Relaxed crystal structures

Ag3SbS4 (C2), relaxed in r2SCAN+rVV10:
{"group": "C2", "cell": {"a": 12.471, "b": 5.637, "c": 5.982, "beta": 118.27}, "sites": [["Ag", "2a", 0, 0, 0], ["Ag", "4c", 0.2273, 0.3525, 0.2528], ["Sb", "2b", 0, 0.4308, 0.5], ["S", "4c", 0.1341, 0.1711, 0.8281], ["S", "4c", 0.1119, 0.6656, 0.3534]]}

LiAg2SbS4 (Pmn21), relaxed in r2SCAN+rVV10:
{"group": "Pmn2_1", "cell": {"a": 7.86, "b": 7.066, "c": 6.623}, "sites": [["Li", "2a", 0, 0.1532, 0.505], ["Ag", "4b", 0.2406, 0.3218, 1.0322], ["Sb", "2a", 0, 0.8272, 0.0188], ["S", "2a", 0, 0.837, 0.3743], ["S", "2a", 0, 0.1322, 0.8748], ["S", "4b", 0.2537, 0.3368, 0.4104]]}

KAg2SbS4 (I222), relaxed in r2SCAN+rVV10:
{"group": "I222", "cell": {"a": 7.062, "b": 6.817, "c": 8.196}, "sites": [["K", "2a", 0, 0, 0], ["Sb", "2c", 0, 0, 0.5], ["Ag", "4j", 0, 0.5, 0.3076], ["S", "8k", 0.1951, 0.2, 0.337]]}

BaSrAg4Si2S8 (P222), relaxed in r2SCAN+rVV10:
{"group": "P222", "cell": {"a": 6.799, "b": 6.712, "c": 7.743}, "sites": [["Ba", "1a", 0, 0, 0], ["Sr", "1h", 0.5, 0.5, 0.5], ["Si", "1d", 0, 0, 0.5], ["Si", "1e", 0.5, 0.5, 0], ["Ag", "2s", 0, 0.5, 0.2976], ["Ag", "2r", 0.5, 0, 0.7941], ["S", "4u", 0.1888, 0.1858, 0.3509], ["S", "4u", 0.6824, 0.681, 0.8414]]}

Ba3SrAg8Si4S16 (F222), relaxed in r2SCAN+rVV10:
{"group": "F222", "cell": {"a": 13.654, "b": 13.396, "c": 15.665}, "sites": [["Sr", "4a", 0, 0, 0], ["Ba", "4b", 0, 0, 0.5], ["Ba", "4c", 0.25, 0.25, 0.25], ["Ba", "4d", 0.25, 0.25, 0.75], ["Si", "8g", 0, 0, 0.2463], ["Si", "8h", 0.25, 0.25, 0.0013], ["Ag", "16k", -0.0011, 0.2524, 0.1477], ["Ag", "16k", 0.251, -0.0007, 0.3989], ["S", "16k", 0.0901, 0.0919, 0.1683], ["S", "16k", 0.9069, 0.0903, 0.3234], ["S", "16k", 0.156, 0.158, 0.9265], ["S", "16k", 0.1576, 0.3426, 0.0768]]}

Ba3SrAg8Si4S16 (P222), relaxed in r2SCAN+rVV10:
{"group": "P222", "cell": {"a": 6.822, "b": 6.702, "c": 15.668}, "sites": [["Sr", "1a", 0, 0, 0], ["Ba", "1d", 0, 0, 0.5], ["Ba", "2t", 0.5, 0.5, 0.2476], ["Si", "2q", 0, 0, 0.2464], ["Si", "1e", 0.5, 0.5, 0], ["Si", "1h", 0.5, 0.5, 0.5], ["Ag", "2s", 0, 0.5, 0.1445], ["Ag", "2s", 0, 0.5, 0.351], ["Ag", "2r", 0.5, 0, 0.0994], ["Ag", "2r", 0.5, 0, 0.3945], ["S", "4u", 0.1826, 0.1815, 0.1685], ["S", "4u", 0.8161, 0.183, 0.3234], ["S", "4u", 0.3117, 0.3142, 0.9262], ["S", "4u", 0.3155, 0.3165, 0.4236]]}

Ba3SrAg8Si4S16 (P-42m), relaxed in r2SCAN+rVV10:
{"group": "P-42m", "cell": {"a": 6.737, "c": 15.759}, "sites": [["Sr", "1a", 0, 0, 0], ["Ba", "1c", 0, 0, 0.5], ["Ba", "2h", 0.5, 0.5, 0.2475], ["Si", "2g", 0, 0, 0.2466], ["Si", "1d", 0.5, 0.5, 0], ["Si", "1b", 0.5, 0.5, 0.5], ["Ag", "4m", 0, 0.5, 0.1217], ["Ag", "4m", 0, 0.5, 0.3731], ["S", "4n", 0.1828, 0.1828, 0.1695], ["S", "4n", 0.1842, 0.1842, 0.6772], ["S", "4n", 0.3121, 0.3121, 0.9271], ["S", "4n", 0.3153, 0.3153, 0.4244]]}
